Relaxed structures: P4/nmm CuMnAs(100) on Fm-3m Cu(111)

2 cells of CuMnAs(100) on 9 of Cu(111), with [011] along [10-1]; the film is strained by +4.6% and +0.2% in the plane and −2.7% along its normal. The learned potential PET-MAD placed the film on the substrate, for up to three pairs of terminations. DFT then relaxed up to 6 Å on each side of the interface, with the rest of the substrate held and the rest of the film rigid, and the same atoms of each slab alone.

The interface (14 As, 68 Cu and 14 Mn atoms), relaxed in r2SCAN+rVV10:
96
Lattice="7.5718 0 0 -3.7859 6.5574 0 0 0 38.4" pbc="T T F"
Cu 1.262 0.724 7.535
Cu 3.786 0.724 7.535
Cu 6.31 0.724 7.535
Cu 0.001 2.909 7.535
Cu 2.524 2.909 7.535
Cu 5.048 2.909 7.535
Cu -1.261 5.095 7.535
Cu 1.262 5.095 7.535
Cu 3.786 5.095 7.535
Cu 0 1.452 9.562
Cu 2.524 1.452 9.562
Cu 5.048 1.452 9.562
Cu -1.262 3.638 9.562
Cu 1.262 3.638 9.562
Cu 3.786 3.638 9.562
Cu -2.524 5.824 9.562
Cu 0 5.824 9.562
Cu 2.524 5.824 9.562
Cu 0.005 0.002 11.595
Cu 2.529 0.002 11.595
Cu 5.053 0.002 11.595
Cu -1.257 2.188 11.595
Cu 1.267 2.188 11.595
Cu 3.791 2.188 11.595
Cu -2.519 4.374 11.595
Cu 0.005 4.374 11.595
Cu 2.529 4.374 11.595
Cu 6.312 0.734 13.649
Cu -0.005 2.907 13.637
Cu 5.039 2.908 13.646
Cu -1.269 5.097 13.637
Cu 1.268 5.102 13.638
Cu 3.794 5.098 13.649
Cu 1.266 0.729 13.651
Cu 3.784 0.734 13.653
Cu 2.53 2.907 13.65
Cu 0.003 1.452 15.716
Cu 2.522 1.458 15.741
Cu 5.029 1.451 15.718
Cu -1.298 3.626 15.673
Cu 1.247 3.632 15.658
Cu 3.769 3.639 15.717
Cu -2.529 5.84 15.72
Cu -0.02 5.824 15.664
Cu 2.534 5.84 15.679
Cu -0.065 4.336 17.636
Cu 6.283 2.153 17.736
Cu 2.449 4.392 17.71
Cu 5.002 4.376 17.745
Cu 1.24 6.495 17.719
Cu 2.556 0.019 17.779
Cu 1.283 2.204 17.768
Cu 3.752 6.541 17.816
Cu 3.811 2.213 17.874
Cu 0.799 4.887 19.786
Mn 5.333 1.052 19.925
Cu 2.505 1.49 19.887
As 0.039 2.295 19.867
Mn 3.531 4.171 19.93
As -1.837 5.515 19.88
Mn 0.53 0.362 21.6
Mn -1.351 3.641 21.612
As 3.974 2.345 21.733
Cu 1.541 3.143 21.689
As 2.102 5.637 21.685
Cu -0.338 6.397 21.692
Mn 5.381 0.967 23.525
Cu 2.443 1.462 23.521
As 0.027 2.256 23.494
Mn 3.483 4.255 23.525
Cu 0.573 4.753 23.509
As -1.864 5.529 23.495
Mn 0.552 0.369 25.353
As 3.981 2.349 25.353
Cu 1.535 3.123 25.353
Mn -1.341 3.648 25.353
As 2.088 5.628 25.353
Cu -0.358 6.401 25.353
Mn 5.357 0.958 27.191
Cu 2.481 1.483 27.191
As 0.035 2.257 27.191
Mn 3.464 4.237 27.191
Cu 0.588 4.762 27.191
As -1.858 5.536 27.191
Mn 0.552 0.369 29.029
As 3.981 2.349 29.029
Cu 1.535 3.123 29.029
Mn -1.341 3.648 29.029
As 2.088 5.628 29.029
Cu -0.358 6.401 29.029
Mn 5.357 0.958 30.867
Cu 2.481 1.483 30.867
As 0.035 2.257 30.867
Mn 3.464 4.237 30.867
Cu 0.588 4.762 30.867
As -1.858 5.536 30.867

The strained slab of P4/nmm CuMnAs(100) alone (14 As, 14 Cu and 14 Mn atoms), relaxed in r2SCAN+rVV10:
42
Lattice="7.5718 0 0 -3.7859 6.5574 0 0 0 25.6" pbc="T T F"
As 0.135 2.315 7.151
As -1.758 5.594 7.151
Cu 2.358 1.414 7.509
Cu 0.465 4.692 7.509
Mn 5.559 1.078 7.561
Mn 3.666 4.356 7.561
Mn 0.522 0.354 9.032
Mn -1.371 3.633 9.032
As 3.953 2.336 9.091
As 2.06 5.614 9.091
Cu 1.469 3.087 9.18
Cu -0.424 6.366 9.18
Mn 5.363 0.965 10.96
Cu 2.456 1.47 10.973
As 0.002 2.24 10.967
Mn 3.47 4.244 10.96
Cu 0.563 4.749 10.973
As -1.891 5.518 10.967
Mn 0.542 0.366 12.8
As 3.97 2.346 12.8
Cu 1.524 3.119 12.8
Mn -1.351 3.645 12.8
As 2.077 5.624 12.8
Cu -0.369 6.398 12.8
Mn 5.347 0.955 14.638
Cu 2.471 1.48 14.638
As 0.025 2.254 14.638
Mn 3.454 4.233 14.638
Cu 0.578 4.759 14.638
As -1.868 5.532 14.638
Mn 0.542 0.366 16.476
As 3.97 2.346 16.476
Cu 1.524 3.119 16.476
Mn -1.351 3.645 16.476
As 2.077 5.624 16.476
Cu -0.369 6.398 16.476
Mn 5.347 0.955 18.314
Cu 2.471 1.48 18.314
As 0.025 2.254 18.314
Mn 3.454 4.233 18.314
Cu 0.578 4.759 18.314
As -1.868 5.532 18.314
